Relaxed surfaces of ZrScCu2As3 (P63mc)

Miller indices refer to the conventional cell with roughly a = 3.9 Å, c = 19.4 Å. A slab's termination, or an adsorbate's site, needn't be the most stable one. Unless it was free, the lattice is the bulk crystal's, which may come from another functional.

A (0001) slab (6 As, 4 Cu, 2 Sc and 2 Zr atoms), relaxed in r2SCAN with the first 6 atoms held:
14
Lattice="3.9233 0 0 -1.9617 3.3977 0 0 0 32.4708" pbc="T T F"
Sc 0 0 13.159
As 1.962 1.133 14.622
Cu 0 2.265 15.373
Cu 1.962 1.133 17.097
As 0 2.265 17.848
Zr 0 0 19.373
Cu 0 2.265 7.964
As 1.962 1.133 8.127
Zr 0 0 9.775
As 0 2.265 11.425
As 1.962 1.133 21.024
Sc 0 0 22.782
As 0 2.265 24.299
Cu 1.962 1.133 24.623

A (10-10) slab (24 As, 16 Cu, 8 Sc and 8 Zr atoms), relaxed in r2SCAN:
56
Lattice="3.9233 0 0 0 19.1947 0 0 0 30.856" pbc="T T F"
As 0 4.799 7.785
Sc 1.962 6.445 8.806
Zr 1.962 3.283 8.868
As 0 8.037 9.631
As 0 1.587 9.665
Cu 0 10.251 10.539
Cu 0 18.547 10.503
As 1.962 11.493 10.747
As 1.962 17.324 10.697
Cu 1.962 8.723 10.845
Cu 1.962 0.867 10.865
As 1.962 4.794 11.057
Sc 0 6.589 12.023
Zr 0 3.067 12.068
Sc 0 16.139 12.129
Zr 0 12.635 12.213
Cu 1.962 10.461 12.986
Cu 1.962 18.254 12.957
As 1.962 14.392 13.134
As 1.962 1.54 13.18
As 1.962 8.006 13.165
Cu 0 0.834 14.309
As 0 4.788 14.313
Cu 0 8.707 14.325
As 0 11.152 14.3
As 0 17.594 14.272
Zr 1.962 3.12 15.374
Sc 1.962 6.525 15.424
Sc 1.962 16.123 15.432
Zr 1.962 12.717 15.482
Cu 0 10.431 16.547
As 0 14.385 16.543
Cu 0 18.305 16.531
As 0 1.554 16.556
As 0 7.997 16.584
As 1.962 4.795 17.722
As 1.962 11.137 17.676
As 1.962 17.603 17.691
Cu 1.962 0.864 17.87
Cu 1.962 8.657 17.899
Zr 0 3.038 18.643
Sc 0 6.542 18.727
Zr 0 12.664 18.788
Sc 0 16.186 18.833
As 1.962 14.391 19.799
Cu 1.962 10.464 19.991
Cu 1.962 18.32 20.011
As 1.962 1.896 20.109
As 1.962 7.727 20.16
Cu 0 0.654 20.317
Cu 0 8.95 20.353
As 0 11.185 21.192
As 0 17.634 21.225
Zr 1.962 12.88 21.988
Sc 1.962 16.042 22.05
As 0 14.396 23.071

A (0001) slab (6 As, 4 Cu, 2 Sc and 2 Zr atoms), relaxed in RPBE with the first 8 atoms held:
14
Lattice="3.9821 0 0 -1.991 3.4486 0 0 0 32.6477" pbc="T T F"
As 0 2.299 11.461
Sc 0 0 13.2
As 1.991 1.15 14.676
Cu 0 2.299 15.439
Cu 1.991 1.15 17.209
As 0 2.299 17.973
Zr 0 0 19.504
As 1.991 1.15 21.17
Cu 0 2.299 7.961
As 1.991 1.15 8.137
Zr 0 0 9.796
Sc 0 0 22.938
As 0 2.299 24.462
Cu 1.991 1.15 24.815

A (0001) slab with OH added as an adsorbate (18 As, 12 Cu, 1 H, 1 O, 6 Sc and 6 Zr atoms), relaxed in RPBE with the first 33 atoms held:
44
Lattice="0 6.8972 0 -5.9731 3.4486 0 0 0 32.6477" pbc="T T F"
Cu -1.991 1.15 6.583
Cu -3.982 4.598 6.583
Cu 0 4.598 6.583
As -3.982 2.299 6.935
As 0 2.299 6.935
As -1.991 5.748 6.935
Sc 0 0 8.459
Sc -1.991 3.449 8.459
Sc -3.982 6.897 8.459
As -1.991 1.15 10.228
As -3.982 4.598 10.228
As 0 4.598 10.228
Zr 0 0 11.893
Zr -1.991 3.449 11.893
Zr -3.982 6.897 11.893
As -3.982 2.299 13.425
As 0 2.299 13.425
As -1.991 5.748 13.425
Cu -1.991 1.15 14.189
Cu -3.982 4.598 14.189
Cu 0 4.598 14.189
Cu -3.982 2.299 15.959
Cu 0 2.299 15.959
Cu -1.991 5.748 15.959
As -1.991 1.15 16.722
As -3.982 4.598 16.722
As 0 4.598 16.722
Sc 0 0 18.198
Sc -1.991 3.449 18.198
Sc -3.982 6.897 18.198
As -3.982 2.299 19.936
As 0 2.299 19.936
As -1.991 5.748 19.936
Zr -0.004 0.035 21.629
Zr -1.955 3.429 21.629
Zr -4.021 6.881 21.627
As -1.956 1.174 23.175
As -4.011 4.617 23.154
As -0.002 4.558 23.194
Cu -3.983 2.3 23.444
Cu -1.993 5.753 23.444
Cu -5.969 5.75 24.015
O -5.803 5.528 25.868
H -0.415 2.692 26.342

A (0001) slab (18 As, 12 Cu, 6 Sc and 6 Zr atoms), relaxed in RPBE with the first 33 atoms held:
42
Lattice="0 6.8972 0 -5.9731 3.4486 0 0 0 32.6477" pbc="T T F"
Cu -1.991 1.15 6.583
Cu -3.982 4.598 6.583
Cu 0 4.598 6.583
As -3.982 2.299 6.935
As 0 2.299 6.935
As -1.991 5.748 6.935
Sc 0 0 8.459
Sc -1.991 3.449 8.459
Sc -3.982 6.897 8.459
As -1.991 1.15 10.228
As -3.982 4.598 10.228
As 0 4.598 10.228
Zr 0 0 11.893
Zr -1.991 3.449 11.893
Zr -3.982 6.897 11.893
As -3.982 2.299 13.425
As 0 2.299 13.425
As -1.991 5.748 13.425
Cu -1.991 1.15 14.189
Cu -3.982 4.598 14.189
Cu 0 4.598 14.189
Cu -3.982 2.299 15.959
Cu 0 2.299 15.959
Cu -1.991 5.748 15.959
As -1.991 1.15 16.722
As -3.982 4.598 16.722
As 0 4.598 16.722
Sc 0 0 18.198
Sc -1.991 3.449 18.198
Sc -3.982 6.897 18.198
As -3.982 2.299 19.936
As 0 2.299 19.936
As -1.991 5.748 19.936
Zr 0 0.004 21.589
Zr -1.986 3.446 21.589
Zr -3.987 6.895 21.588
As -1.987 1.151 23.244
As -3.985 4.597 23.244
As -0.001 4.596 23.245
Cu -1.993 5.747 23.414
Cu -3.981 9.194 23.414
Cu -5.972 5.748 23.466
